Relaxed structures from a DFT study of an adlayer of N(CH3)2 on Si-terminated PtSi(011) (axes b < a < c)

They can include metastable forms and reference structures, such as a clean host or a free molecule. Learned potentials proposed many of the starting structures, and made any amorphous part.

A slab (C2H6NPt48Si48), relaxed in rev-vdW-DF2 with the first 48 atoms held:
105
Lattice="13.2958 0 0 -5.9615 11.8844 0 0 0 25" pbc="T T F"
Si 6.135 1.099 6
Si 12.101 1.52 6
Si 1.321 4.07 6
Si 7.286 4.491 6
Si -3.494 7.041 6
Si 2.472 7.462 6
Si 4.988 10.012 6
Si -2.342 10.433 6
Pt 3.877 0.831 6.859
Pt 8.06 2.352 6.859
Pt -0.938 3.802 6.859
Pt 3.245 5.323 6.859
Pt 7.544 6.773 6.859
Pt -1.569 8.294 6.859
Pt 2.729 9.744 6.859
Pt 6.912 11.265 6.859
Pt 10.164 0.376 7.21
Pt 1.167 1.826 7.21
Pt 5.35 3.347 7.21
Pt 9.648 4.797 7.21
Pt 0.535 6.318 7.21
Pt 4.834 7.768 7.21
Pt -4.279 9.289 7.21
Pt 0.019 10.739 7.21
Si 7.906 0.108 8.069
Si 10.422 2.658 8.069
Si 3.091 3.079 8.069
Si 5.607 5.629 8.069
Si -1.723 6.051 8.069
Si 0.793 8.601 8.069
Si 6.758 9.022 8.069
Si -4.021 11.572 8.069
Si 4.608 0.151 9.099
Si 7.124 2.701 9.099
Si -0.206 3.122 9.099
Si 2.31 5.672 9.099
Si 8.275 6.093 9.099
Si -2.505 8.643 9.099
Si 3.461 9.065 9.099
Si 5.977 11.615 9.099
Pt 0.567 0.984 9.958
Pt 4.866 2.433 9.958
Pt 9.049 3.955 9.958
Pt 0.051 5.405 9.958
Pt 4.234 6.926 9.958
Pt 8.533 8.376 9.958
Pt -0.58 9.897 9.958
Pt 3.719 11.347 9.958
Pt 6.955 0.471 10.268
Pt 11.175 1.969 10.265
Pt 2.138 3.445 10.263
Pt 6.359 4.933 10.256
Pt -2.674 6.413 10.262
Pt 1.55 7.912 10.264
Pt 5.797 9.388 10.271
Pt -3.265 10.882 10.268
Si 2.845 1.304 11.121
Si 8.946 1.636 11.12
Si -1.969 4.272 11.119
Si 4.128 4.612 11.119
Si 6.508 7.238 11.097
Si -0.681 7.581 11.121
Si 1.701 10.211 11.124
Si 7.789 10.567 11.104
Si -0.426 1.242 12.283
Si 5.535 1.628 12.287
Si 8.053 4.187 12.282
Si 0.72 4.624 12.291
Si 3.251 7.166 12.297
Si 9.211 7.572 12.286
Si -1.581 10.135 12.286
Si 4.403 10.545 12.288
Pt 10.542 0.975 13.043
Pt 1.552 2.441 13.049
Pt 5.728 3.933 13.032
Pt 0.917 6.932 13.047
Pt -3.93 9.877 13.041
Pt 0.408 11.332 13.043
Pt 10.028 5.396 13.055
Pt 5.24 8.359 13.108
Pt 3.57 0.411 13.193
Pt 7.841 1.893 13.201
Pt -1.237 3.402 13.198
Pt 3.026 4.865 13.202
Pt 7.246 6.366 13.166
Pt -1.788 7.843 13.203
Pt 2.456 9.339 13.203
Pt 6.696 10.849 13.195
Si 4.969 6.087 14.121
Si 7.486 8.705 14.139
Si 1.293 0.189 14.161
Si 3.815 2.705 14.168
Si 9.779 3.134 14.157
Si -0.995 5.692 14.175
Si 0.164 9.085 14.159
Si 2.681 11.627 14.169
H -3.481 8.833 15.747
N 7.73 8.518 15.829
H 5.682 8.169 16.205
C -4.271 8.635 16.483
C 6.641 8.197 16.741
H 9.272 7.702 17.022
H 6.805 7.219 17.226
H -4.279 9.465 17.214
H 6.569 8.968 17.529

A slab (C2H6NPt48Si48), relaxed in rev-vdW-DF2 with the first 48 atoms held:
105
Lattice="13.2958 0 0 -5.9615 11.8844 0 0 0 25" pbc="T T F"
Si 6.135 1.099 6
Si 12.101 1.52 6
Si 1.321 4.07 6
Si 7.286 4.491 6
Si -3.494 7.041 6
Si 2.472 7.462 6
Si 4.988 10.012 6
Si -2.342 10.433 6
Pt 3.877 0.831 6.859
Pt 8.06 2.352 6.859
Pt -0.938 3.802 6.859
Pt 3.245 5.323 6.859
Pt 7.544 6.773 6.859
Pt -1.569 8.294 6.859
Pt 2.729 9.744 6.859
Pt 6.912 11.265 6.859
Pt 10.164 0.376 7.21
Pt 1.167 1.826 7.21
Pt 5.35 3.347 7.21
Pt 9.648 4.797 7.21
Pt 0.535 6.318 7.21
Pt 4.834 7.768 7.21
Pt -4.279 9.289 7.21
Pt 0.019 10.739 7.21
Si 7.906 0.108 8.069
Si 10.422 2.658 8.069
Si 3.091 3.079 8.069
Si 5.607 5.629 8.069
Si -1.723 6.051 8.069
Si 0.793 8.601 8.069
Si 6.758 9.022 8.069
Si -4.021 11.572 8.069
Si 4.608 0.151 9.099
Si 7.124 2.701 9.099
Si -0.206 3.122 9.099
Si 2.31 5.672 9.099
Si 8.275 6.093 9.099
Si -2.505 8.643 9.099
Si 3.461 9.065 9.099
Si 5.977 11.615 9.099
Pt 0.567 0.984 9.958
Pt 4.866 2.433 9.958
Pt 9.049 3.955 9.958
Pt 0.051 5.405 9.958
Pt 4.234 6.926 9.958
Pt 8.533 8.376 9.958
Pt -0.58 9.897 9.958
Pt 3.719 11.347 9.958
Pt 6.944 0.474 10.272
Pt 11.178 1.969 10.268
Pt 2.141 3.442 10.268
Pt 6.361 4.94 10.265
Pt -2.676 6.416 10.263
Pt 1.544 7.904 10.256
Pt 5.808 9.385 10.262
Pt -3.264 10.883 10.264
Si 2.848 1.298 11.124
Si 8.936 1.654 11.103
Si -1.97 4.275 11.12
Si 4.131 4.608 11.12
Si 6.512 7.243 11.119
Si -0.686 7.584 11.119
Si 1.694 10.209 11.098
Si 7.801 10.552 11.121
Si -0.434 1.222 12.286
Si 5.55 1.631 12.288
Si 8.056 4.214 12.283
Si 0.721 4.599 12.287
Si 3.239 7.158 12.283
Si 9.201 7.596 12.291
Si -1.563 10.138 12.297
Si 4.397 10.543 12.286
Pt 10.513 0.964 13.039
Pt 1.555 2.419 13.043
Pt 5.728 3.946 13.043
Pt 10.033 5.412 13.049
Pt 0.914 6.904 13.032
Pt -3.897 9.903 13.047
Pt 5.214 8.368 13.055
Pt 0.426 11.33 13.109
Pt 3.603 0.426 13.203
Pt 7.844 1.936 13.195
Pt -1.244 3.383 13.193
Pt 3.027 4.864 13.201
Pt 7.245 6.374 13.198
Pt -1.788 7.837 13.202
Pt 2.432 9.338 13.167
Pt 6.694 10.815 13.203
Si 0.154 9.059 14.121
Si 2.674 11.677 14.14
Si 1.311 0.172 14.159
Si 3.828 2.714 14.169
Si 9.774 3.162 14.161
Si -0.999 5.677 14.168
Si 4.965 6.105 14.158
Si 7.486 8.663 14.175
H 4.999 11.876 15.745
N 2.925 11.494 15.829
H 0.891 11.076 16.211
C 4.215 11.662 16.483
C 1.849 11.144 16.745
H 4.492 10.745 17.033
H 10.14 0.617 17.203
H 2.048 10.176 17.239
H 7.711 0.034 17.526

A slab (C2H6NPt48Si48), relaxed in rev-vdW-DF2 with the first 48 atoms held:
105
Lattice="13.2958 0 0 -5.9615 11.8844 0 0 0 25" pbc="T T F"
Si 6.135 1.099 6
Si 12.101 1.52 6
Si 1.321 4.07 6
Si 7.286 4.491 6
Si -3.494 7.041 6
Si 2.472 7.462 6
Si 4.988 10.012 6
Si -2.342 10.433 6
Pt 3.877 0.831 6.859
Pt 8.06 2.352 6.859
Pt -0.938 3.802 6.859
Pt 3.245 5.323 6.859
Pt 7.544 6.773 6.859
Pt -1.569 8.294 6.859
Pt 2.729 9.744 6.859
Pt 6.912 11.265 6.859
Pt 10.164 0.376 7.21
Pt 1.167 1.826 7.21
Pt 5.35 3.347 7.21
Pt 9.648 4.797 7.21
Pt 0.535 6.318 7.21
Pt 4.834 7.768 7.21
Pt -4.279 9.289 7.21
Pt 0.019 10.739 7.21
Si 7.906 0.108 8.069
Si 10.422 2.658 8.069
Si 3.091 3.079 8.069
Si 5.607 5.629 8.069
Si -1.723 6.051 8.069
Si 0.793 8.601 8.069
Si 6.758 9.022 8.069
Si -4.021 11.572 8.069
Si 4.608 0.151 9.099
Si 7.124 2.701 9.099
Si -0.206 3.122 9.099
Si 2.31 5.672 9.099
Si 8.275 6.093 9.099
Si -2.505 8.643 9.099
Si 3.461 9.065 9.099
Si 5.977 11.615 9.099
Pt 0.567 0.984 9.958
Pt 4.866 2.433 9.958
Pt 9.049 3.955 9.958
Pt 0.051 5.405 9.958
Pt 4.234 6.926 9.958
Pt 8.533 8.376 9.958
Pt -0.58 9.897 9.958
Pt 3.719 11.347 9.958
Pt 6.955 0.471 10.267
Pt 11.175 1.967 10.264
Pt 2.139 3.443 10.264
Pt 6.362 4.939 10.264
Pt -2.675 6.412 10.261
Pt 1.548 7.91 10.264
Pt 5.797 9.392 10.27
Pt -3.267 10.882 10.258
Si 2.848 1.3 11.119
Si 8.947 1.635 11.12
Si -1.967 4.269 11.118
Si 4.129 4.613 11.121
Si 6.508 7.244 11.094
Si -0.684 7.58 11.121
Si 1.701 10.211 11.122
Si 7.795 10.561 11.113
Si -0.429 1.223 12.286
Si 5.544 1.639 12.289
Si 8.058 4.181 12.282
Si 0.72 4.613 12.29
Si 3.241 7.154 12.293
Si 9.212 7.582 12.294
Si -1.575 10.134 12.29
Si 4.401 10.541 12.288
Pt 10.547 0.965 13.046
Pt 1.551 2.426 13.047
Pt 5.736 3.949 13.034
Pt 10.024 5.396 13.049
Pt 0.913 6.923 13.042
Pt -3.906 9.89 13.032
Pt 0.409 11.333 13.048
Pt 5.214 8.347 13.08
Pt 3.589 0.423 13.196
Pt 7.845 1.891 13.202
Pt -1.239 3.393 13.196
Pt 3.024 4.86 13.203
Pt 7.245 6.375 13.175
Pt -1.785 7.839 13.208
Pt 2.448 9.335 13.2
Pt 6.702 10.815 13.211
Si 1.306 0.17 14.13
Si 7.453 8.66 14.144
Si 3.828 2.717 14.17
Si 9.783 3.128 14.166
Si -0.994 5.682 14.168
Si 4.965 6.094 14.156
Si 0.16 9.082 14.154
Si 2.683 11.623 14.171
H 8.892 6.785 15.716
N 7.702 8.525 15.837
H 6.524 10.224 16.261
C 8.589 7.545 16.449
C 7.26 9.57 16.749
H -3.793 8.029 16.843
H 8.107 10.197 17.089
H 8.078 7.034 17.284
H 6.787 9.117 17.637

A slab (C2H6NPt48Si48), relaxed in rev-vdW-DF2 with the first 48 atoms held:
105
Lattice="13.2958 0 0 -5.9615 11.8844 0 0 0 25" pbc="T T F"
Si 6.135 1.099 6
Si 12.101 1.52 6
Si 1.321 4.07 6
Si 7.286 4.491 6
Si -3.494 7.041 6
Si 2.472 7.462 6
Si 4.988 10.012 6
Si -2.342 10.433 6
Pt 3.877 0.831 6.859
Pt 8.06 2.352 6.859
Pt -0.938 3.802 6.859
Pt 3.245 5.323 6.859
Pt 7.544 6.773 6.859
Pt -1.569 8.294 6.859
Pt 2.729 9.744 6.859
Pt 6.912 11.265 6.859
Pt 10.164 0.376 7.21
Pt 1.167 1.826 7.21
Pt 5.35 3.347 7.21
Pt 9.648 4.797 7.21
Pt 0.535 6.318 7.21
Pt 4.834 7.768 7.21
Pt -4.279 9.289 7.21
Pt 0.019 10.739 7.21
Si 7.906 0.108 8.069
Si 10.422 2.658 8.069
Si 3.091 3.079 8.069
Si 5.607 5.629 8.069
Si -1.723 6.051 8.069
Si 0.793 8.601 8.069
Si 6.758 9.022 8.069
Si -4.021 11.572 8.069
Si 4.608 0.151 9.099
Si 7.124 2.701 9.099
Si -0.206 3.122 9.099
Si 2.31 5.672 9.099
Si 8.275 6.093 9.099
Si -2.505 8.643 9.099
Si 3.461 9.065 9.099
Si 5.977 11.615 9.099
Pt 0.567 0.984 9.958
Pt 4.866 2.433 9.958
Pt 9.049 3.955 9.958
Pt 0.051 5.405 9.958
Pt 4.234 6.926 9.958
Pt 8.533 8.376 9.958
Pt -0.58 9.897 9.958
Pt 3.719 11.347 9.958
Pt 6.954 0.47 10.261
Pt 11.177 1.968 10.264
Pt 2.13 3.45 10.271
Pt 6.361 4.94 10.258
Pt -2.674 6.413 10.267
Pt 1.547 7.909 10.265
Pt 5.806 9.385 10.264
Pt -3.267 10.882 10.264
Si 2.84 1.302 11.093
Si 8.945 1.637 11.121
Si -1.966 4.269 11.122
Si 4.128 4.619 11.114
Si 6.516 7.242 11.119
Si -0.681 7.577 11.121
Si 1.7 10.212 11.118
Si 7.796 10.555 11.121
Si -0.427 1.211 12.292
Si 5.545 1.639 12.294
Si 8.054 4.191 12.29
Si 0.735 4.599 12.288
Si 3.238 7.163 12.286
Si 9.212 7.58 12.288
Si -1.57 10.123 12.281
Si 4.387 10.555 12.291
Pt 10.541 0.981 13.042
Pt 5.723 3.948 13.034
Pt 10.038 5.39 13.049
Pt 0.919 6.906 13.047
Pt 5.219 8.368 13.046
Pt -3.893 9.89 13.032
Pt 0.395 11.337 13.048
Pt 1.546 2.403 13.08
Pt 3.576 0.433 13.174
Pt 7.843 1.896 13.209
Pt -1.219 3.393 13.2
Pt 3.036 4.87 13.215
Pt 7.258 6.365 13.195
Pt -1.783 7.832 13.202
Pt 2.428 9.334 13.197
Pt 6.691 10.801 13.203
Si 3.785 2.713 14.148
Si 4.975 6.113 14.125
Si 1.296 0.15 14.156
Si 9.789 3.139 14.154
Si -0.984 5.681 14.171
Si 7.496 8.659 14.171
Si 0.155 9.069 14.167
Si 2.672 11.624 14.169
H 5.062 0.719 15.716
N 4.042 2.565 15.84
H 3.037 4.369 16.274
C 4.839 1.507 16.448
H 5.798 1.905 16.83
C 3.713 3.649 16.755
H 4.621 4.191 17.084
H 4.29 1.051 17.291
H 3.209 3.243 17.648

A slab (C6H18N3Pt48Si48), relaxed in rev-vdW-DF2 with the first 48 atoms held:
123
Lattice="13.2958 0 0 -5.9615 11.8844 0 0 0 25" pbc="T T F"
Si 6.135 1.099 6
Si 12.101 1.52 6
Si 1.321 4.07 6
Si 7.286 4.491 6
Si -3.494 7.041 6
Si 2.472 7.462 6
Si 4.988 10.012 6
Si -2.342 10.433 6
Pt 3.877 0.831 6.859
Pt 8.06 2.352 6.859
Pt -0.938 3.802 6.859
Pt 3.245 5.323 6.859
Pt 7.544 6.773 6.859
Pt -1.569 8.294 6.859
Pt 2.729 9.744 6.859
Pt 6.912 11.265 6.859
Pt 10.164 0.376 7.21
Pt 1.167 1.826 7.21
Pt 5.35 3.347 7.21
Pt 9.648 4.797 7.21
Pt 0.535 6.318 7.21
Pt 4.834 7.768 7.21
Pt -4.279 9.289 7.21
Pt 0.019 10.739 7.21
Si 7.906 0.108 8.069
Si 10.422 2.658 8.069
Si 3.091 3.079 8.069
Si 5.607 5.629 8.069
Si -1.723 6.051 8.069
Si 0.793 8.601 8.069
Si 6.758 9.022 8.069
Si -4.021 11.572 8.069
Si 4.608 0.151 9.099
Si 7.124 2.701 9.099
Si -0.206 3.122 9.099
Si 2.31 5.672 9.099
Si 8.275 6.093 9.099
Si -2.505 8.643 9.099
Si 3.461 9.065 9.099
Si 5.977 11.615 9.099
Pt 0.567 0.984 9.958
Pt 4.866 2.433 9.958
Pt 9.049 3.955 9.958
Pt 0.051 5.405 9.958
Pt 4.234 6.926 9.958
Pt 8.533 8.376 9.958
Pt -0.58 9.897 9.958
Pt 3.719 11.347 9.958
Pt 6.943 0.473 10.273
Pt 11.183 1.965 10.276
Pt 2.134 3.443 10.27
Pt 6.358 4.94 10.26
Pt -2.683 6.416 10.255
Pt 1.54 7.905 10.258
Pt 5.796 9.379 10.253
Pt -3.263 10.877 10.273
Si 2.857 1.298 11.11
Si 8.936 1.655 11.056
Si -1.966 4.282 11.122
Si 4.13 4.608 11.122
Si 6.51 7.241 11.123
Si -0.696 7.586 11.117
Si 1.687 10.208 11.099
Si 7.793 10.544 11.101
Si -0.47 1.225 12.282
Si 5.53 1.646 12.278
Si 8.044 4.216 12.289
Si 0.704 4.601 12.281
Si 3.224 7.145 12.281
Si 9.179 7.608 12.304
Si -1.593 10.149 12.299
Si 4.369 10.539 12.285
Pt 1.52 2.391 13.037
Pt 5.724 3.954 13.047
Pt 0.898 6.914 13.022
Pt 5.187 8.362 13.043
Pt 10.493 0.955 13.054
Pt 7.84 1.917 13.139
Pt 10.018 5.409 13.053
Pt -3.933 9.922 13.11
Pt 0.408 11.331 13.1
Pt 3.608 0.446 13.205
Pt -1.261 3.399 13.22
Pt 3.003 4.844 13.196
Pt 7.227 6.373 13.215
Pt -1.819 7.861 13.195
Pt 2.412 9.329 13.169
Pt 6.676 10.818 13.171
Si 1.326 0.196 14.138
Si 9.773 3.108 14.149
Si -1.001 5.704 14.125
Si 7.451 8.658 14.138
Si 0.132 9.068 14.134
Si 2.652 11.667 14.139
Si 3.826 2.716 14.179
Si 4.942 6.09 14.176
H 0.321 2.312 15.741
H 7.472 2.551 15.743
H 10.926 0.064 15.754
N 1.031 0.33 15.83
N 9.465 3.249 15.842
N 2.902 11.524 15.839
H -4.305 10.235 16.207
H 0.867 11.128 16.23
H -1.883 3.923 16.299
C 8.141 3.095 16.427
C 0.584 1.548 16.485
C 4.208 11.602 16.473
H 7.679 4.078 16.643
C -4.675 11.117 16.749
C 1.84 11.108 16.742
C 10.413 3.87 16.753
H 4.522 10.614 16.862
H 10.103 4.896 17.029
H -0.305 1.345 17.112
H 1.377 1.962 17.137
H 2.011 10.086 17.13
H 10.14 0.429 17.32
H 7.701 10.833 17.294
H 8.21 2.528 17.373
H -3.909 11.407 17.492
H 1.788 11.799 17.603
H 10.487 3.273 17.68

A slab (C6H18N3Pt48Si48), relaxed in rev-vdW-DF2 with the first 48 atoms held:
123
Lattice="13.2958 0 0 -5.9615 11.8844 0 0 0 25" pbc="T T F"
Si 6.135 1.099 6
Si 12.101 1.52 6
Si 1.321 4.07 6
Si 7.286 4.491 6
Si -3.494 7.041 6
Si 2.472 7.462 6
Si 4.988 10.012 6
Si -2.342 10.433 6
Pt 3.877 0.831 6.859
Pt 8.06 2.352 6.859
Pt -0.938 3.802 6.859
Pt 3.245 5.323 6.859
Pt 7.544 6.773 6.859
Pt -1.569 8.294 6.859
Pt 2.729 9.744 6.859
Pt 6.912 11.265 6.859
Pt 10.164 0.376 7.21
Pt 1.167 1.826 7.21
Pt 5.35 3.347 7.21
Pt 9.648 4.797 7.21
Pt 0.535 6.318 7.21
Pt 4.834 7.768 7.21
Pt -4.279 9.289 7.21
Pt 0.019 10.739 7.21
Si 7.906 0.108 8.069
Si 10.422 2.658 8.069
Si 3.091 3.079 8.069
Si 5.607 5.629 8.069
Si -1.723 6.051 8.069
Si 0.793 8.601 8.069
Si 6.758 9.022 8.069
Si -4.021 11.572 8.069
Si 4.608 0.151 9.099
Si 7.124 2.701 9.099
Si -0.206 3.122 9.099
Si 2.31 5.672 9.099
Si 8.275 6.093 9.099
Si -2.505 8.643 9.099
Si 3.461 9.065 9.099
Si 5.977 11.615 9.099
Pt 0.567 0.984 9.958
Pt 4.866 2.433 9.958
Pt 9.049 3.955 9.958
Pt 0.051 5.405 9.958
Pt 4.234 6.926 9.958
Pt 8.533 8.376 9.958
Pt -0.58 9.897 9.958
Pt 3.719 11.347 9.958
Pt 6.944 0.473 10.273
Pt 11.183 1.965 10.276
Pt 2.134 3.443 10.27
Pt 6.358 4.94 10.261
Pt -2.683 6.416 10.255
Pt 1.54 7.905 10.258
Pt 5.796 9.379 10.253
Pt -3.263 10.877 10.273
Si 2.857 1.299 11.11
Si 8.936 1.655 11.056
Si -1.966 4.282 11.121
Si 4.13 4.608 11.122
Si 6.51 7.241 11.123
Si -0.696 7.586 11.117
Si 1.687 10.209 11.099
Si 7.793 10.544 11.101
Si -0.47 1.226 12.283
Si 5.53 1.646 12.279
Si 8.044 4.216 12.289
Si 0.704 4.601 12.281
Si 3.225 7.145 12.281
Si 9.179 7.608 12.304
Si -1.593 10.149 12.298
Si 4.37 10.539 12.285
Pt 1.52 2.391 13.036
Pt 5.724 3.954 13.048
Pt 0.898 6.914 13.022
Pt 5.187 8.362 13.043
Pt 10.493 0.955 13.054
Pt 7.84 1.917 13.14
Pt 10.018 5.409 13.053
Pt -3.933 9.922 13.109
Pt 0.408 11.33 13.101
Pt 3.608 0.445 13.205
Pt -1.261 3.399 13.22
Pt 3.003 4.844 13.196
Pt 7.227 6.373 13.215
Pt -1.819 7.86 13.195
Pt 2.412 9.328 13.168
Pt 6.676 10.818 13.171
Si 1.326 0.197 14.137
Si 9.773 3.109 14.15
Si -1.001 5.704 14.124
Si 7.452 8.659 14.14
Si 0.132 9.068 14.133
Si 2.653 11.666 14.139
Si 3.825 2.716 14.179
Si 4.942 6.09 14.176
H 0.279 2.295 15.737
H 7.479 2.524 15.745
H 10.923 0.093 15.753
N 1.031 0.328 15.829
N 9.462 3.251 15.841
N 2.906 11.521 15.838
H -4.267 10.246 16.207
H 0.878 11.098 16.234
H -1.897 3.957 16.299
C 8.141 3.076 16.428
C 0.563 1.539 16.483
C 4.213 11.609 16.469
H 7.665 4.053 16.647
C -4.653 11.121 16.749
C 1.853 11.082 16.741
C 10.4 3.89 16.752
H 4.544 10.62 16.843
H 10.074 4.912 17.024
H -0.317 1.32 17.117
H 1.352 1.973 17.128
H 2.037 10.058 17.116
H 10.137 0.423 17.326
H 7.73 10.82 17.295
H 8.22 2.509 17.374
H -3.891 11.427 17.49
H 1.798 11.762 17.611
H 10.482 3.297 17.681

A slab (C6H18N3Pt48Si48), relaxed in rev-vdW-DF2 with the first 48 atoms held:
123
Lattice="13.2958 0 0 -5.9615 11.8844 0 0 0 25" pbc="T T F"
Si 6.135 1.099 6
Si 12.101 1.52 6
Si 1.321 4.07 6
Si 7.286 4.491 6
Si -3.494 7.041 6
Si 2.472 7.462 6
Si 4.988 10.012 6
Si -2.342 10.433 6
Pt 3.877 0.831 6.859
Pt 8.06 2.352 6.859
Pt -0.938 3.802 6.859
Pt 3.245 5.323 6.859
Pt 7.544 6.773 6.859
Pt -1.569 8.294 6.859
Pt 2.729 9.744 6.859
Pt 6.912 11.265 6.859
Pt 10.164 0.376 7.21
Pt 1.167 1.826 7.21
Pt 5.35 3.347 7.21
Pt 9.648 4.797 7.21
Pt 0.535 6.318 7.21
Pt 4.834 7.768 7.21
Pt -4.279 9.289 7.21
Pt 0.019 10.739 7.21
Si 7.906 0.108 8.069
Si 10.422 2.658 8.069
Si 3.091 3.079 8.069
Si 5.607 5.629 8.069
Si -1.723 6.051 8.069
Si 0.793 8.601 8.069
Si 6.758 9.022 8.069
Si -4.021 11.572 8.069
Si 4.608 0.151 9.099
Si 7.124 2.701 9.099
Si -0.206 3.122 9.099
Si 2.31 5.672 9.099
Si 8.275 6.093 9.099
Si -2.505 8.643 9.099
Si 3.461 9.065 9.099
Si 5.977 11.615 9.099
Pt 0.567 0.984 9.958
Pt 4.866 2.433 9.958
Pt 9.049 3.955 9.958
Pt 0.051 5.405 9.958
Pt 4.234 6.926 9.958
Pt 8.533 8.376 9.958
Pt -0.58 9.897 9.958
Pt 3.719 11.347 9.958
Pt 6.945 0.472 10.273
Pt 11.178 1.965 10.267
Pt 2.13 3.449 10.277
Pt 6.361 4.936 10.256
Pt -2.677 6.415 10.263
Pt 1.542 7.901 10.259
Pt 5.802 9.378 10.253
Pt -3.26 10.878 10.274
Si 2.864 1.3 11.066
Si 8.935 1.652 11.108
Si -1.972 4.274 11.125
Si 4.133 4.615 11.117
Si 6.517 7.239 11.112
Si -0.688 7.578 11.125
Si 1.688 10.207 11.095
Si 7.798 10.543 11.102
Si -0.449 1.208 12.292
Si 5.567 1.63 12.289
Si 8.062 4.204 12.289
Si 0.722 4.583 12.284
Si 3.23 7.141 12.276
Si 9.199 7.603 12.298
Si -1.566 10.12 12.296
Si 4.383 10.54 12.277
Pt 10.511 0.959 13.047
Pt 1.547 2.37 13.04
Pt 5.728 3.939 13.042
Pt 0.912 6.884 13.032
Pt 5.197 8.361 13.037
Pt 3.617 0.435 13.149
Pt 10.036 5.412 13.051
Pt -3.914 9.912 13.101
Pt 0.421 11.32 13.12
Pt 7.847 1.927 13.211
Pt -1.241 3.378 13.2
Pt 3.028 4.846 13.213
Pt 7.244 6.363 13.191
Pt -1.795 7.839 13.21
Pt 2.422 9.323 13.16
Pt 6.686 10.799 13.174
Si 1.351 0.177 14.144
Si 3.788 2.699 14.148
Si 4.963 6.105 14.123
Si 7.47 8.645 14.142
Si 0.15 9.043 14.139
Si 2.672 11.66 14.14
Si 9.778 3.161 14.173
Si -1 5.677 14.179
H 10.982 0 15.705
N 1.099 0.33 15.843
H 4.591 0.501 15.766
H 0.632 2.385 15.773
N 4.013 2.528 15.85
N 2.963 11.445 15.826
H -4.369 10.199 16.225
H 0.957 10.94 16.238
H 3.403 4.501 16.282
C 4.272 11.57 16.445
C 4.611 1.352 16.462
C 0.653 1.554 16.491
H 5.665 1.539 16.747
C 3.954 3.672 16.747
C 1.928 11.008 16.748
C -4.773 11.078 16.746
H -0.363 1.433 16.914
H 4.594 10.603 16.879
H 4.964 4.034 17.02
H 2.167 10.017 17.177
H 7.534 10.813 17.166
H 10.208 0.437 17.257
H 1.338 1.822 17.316
H 4.052 1.071 17.374
H -4.097 11.318 17.587
H 1.829 11.729 17.581
H 3.428 3.388 17.677

A slab (C6H18N3Pt48Si48), relaxed in rev-vdW-DF2 with the first 48 atoms held:
123
Lattice="13.2958 0 0 -5.9615 11.8844 0 0 0 25" pbc="T T F"
Si 6.135 1.099 6
Si 12.101 1.52 6
Si 1.321 4.07 6
Si 7.286 4.491 6
Si -3.494 7.041 6
Si 2.472 7.462 6
Si 4.988 10.012 6
Si -2.342 10.433 6
Pt 3.877 0.831 6.859
Pt 8.06 2.352 6.859
Pt -0.938 3.802 6.859
Pt 3.245 5.323 6.859
Pt 7.544 6.773 6.859
Pt -1.569 8.294 6.859
Pt 2.729 9.744 6.859
Pt 6.912 11.265 6.859
Pt 10.164 0.376 7.21
Pt 1.167 1.826 7.21
Pt 5.35 3.347 7.21
Pt 9.648 4.797 7.21
Pt 0.535 6.318 7.21
Pt 4.834 7.768 7.21
Pt -4.279 9.289 7.21
Pt 0.019 10.739 7.21
Si 7.906 0.108 8.069
Si 10.422 2.658 8.069
Si 3.091 3.079 8.069
Si 5.607 5.629 8.069
Si -1.723 6.051 8.069
Si 0.793 8.601 8.069
Si 6.758 9.022 8.069
Si -4.021 11.572 8.069
Si 4.608 0.151 9.099
Si 7.124 2.701 9.099
Si -0.206 3.122 9.099
Si 2.31 5.672 9.099
Si 8.275 6.093 9.099
Si -2.505 8.643 9.099
Si 3.461 9.065 9.099
Si 5.977 11.615 9.099
Pt 0.567 0.984 9.958
Pt 4.866 2.433 9.958
Pt 9.049 3.955 9.958
Pt 0.051 5.405 9.958
Pt 4.234 6.926 9.958
Pt 8.533 8.376 9.958
Pt -0.58 9.897 9.958
Pt 3.719 11.347 9.958
Pt 6.942 0.473 10.269
Pt 11.173 1.958 10.254
Pt 2.14 3.442 10.267
Pt 6.364 4.94 10.26
Pt -2.686 6.419 10.268
Pt 1.544 7.9 10.258
Pt 5.803 9.376 10.255
Pt -3.259 10.876 10.273
Si 2.864 1.297 11.109
Si 8.932 1.654 11.1
Si -1.979 4.269 11.097
Si 4.138 4.607 11.124
Si 6.516 7.238 11.124
Si -0.7 7.599 11.106
Si 1.689 10.21 11.094
Si 7.8 10.541 11.097
Si -0.447 1.213 12.275
Si 5.557 1.651 12.286
Si 8.081 4.21 12.297
Si 0.72 4.584 12.284
Si 3.223 7.145 12.277
Si 9.205 7.599 12.3
Si -1.574 10.159 12.296
Si 4.38 10.528 12.279
Pt 10.516 0.943 13.029
Pt 1.544 2.39 13.039
Pt 5.745 3.962 13.044
Pt 0.874 6.889 13.017
Pt 5.198 8.354 13.039
Pt 10.056 5.408 13.107
Pt -3.918 9.914 13.109
Pt 0.421 11.339 13.107
Pt 3.623 0.448 13.201
Pt 7.847 1.925 13.196
Pt -1.252 3.383 13.165
Pt 3.017 4.849 13.201
Pt 7.26 6.37 13.206
Pt -1.797 7.89 13.204
Pt 2.414 9.321 13.159
Pt 6.691 10.804 13.168
Si 1.341 0.19 14.133
Si 9.776 3.133 14.147
Si -1.001 5.733 14.132
Si 7.469 8.649 14.143
Si 0.142 9.083 14.137
Si 2.669 11.666 14.134
Si 3.845 2.72 14.18
Si 4.967 6.096 14.164
H 0.322 2.324 15.709
H 1.36 5.754 15.721
H 5.029 11.577 15.706
N 1.029 0.34 15.821
N -0.735 5.526 15.822
N 2.928 11.467 15.824
H 10.509 5.223 16.212
H -4.308 10.249 16.22
H 0.862 11.332 16.226
C 4.239 11.402 16.449
C 0.565 1.56 16.461
C 0.559 5.669 16.468
C -1.829 5.283 16.748
C 1.827 11.226 16.743
C -4.689 11.133 16.751
H 4.408 10.411 16.912
H -0.341 1.36 17.065
H 1.342 1.972 17.134
H 0.768 4.792 17.109
H 0.585 6.574 17.105
H 10.289 0.288 17.239
H 1.881 10.211 17.18
H -1.677 4.338 17.302
H 7.68 10.849 17.283
H -1.901 6.106 17.484
H -3.936 11.43 17.504
H 7.816 0.075 17.57
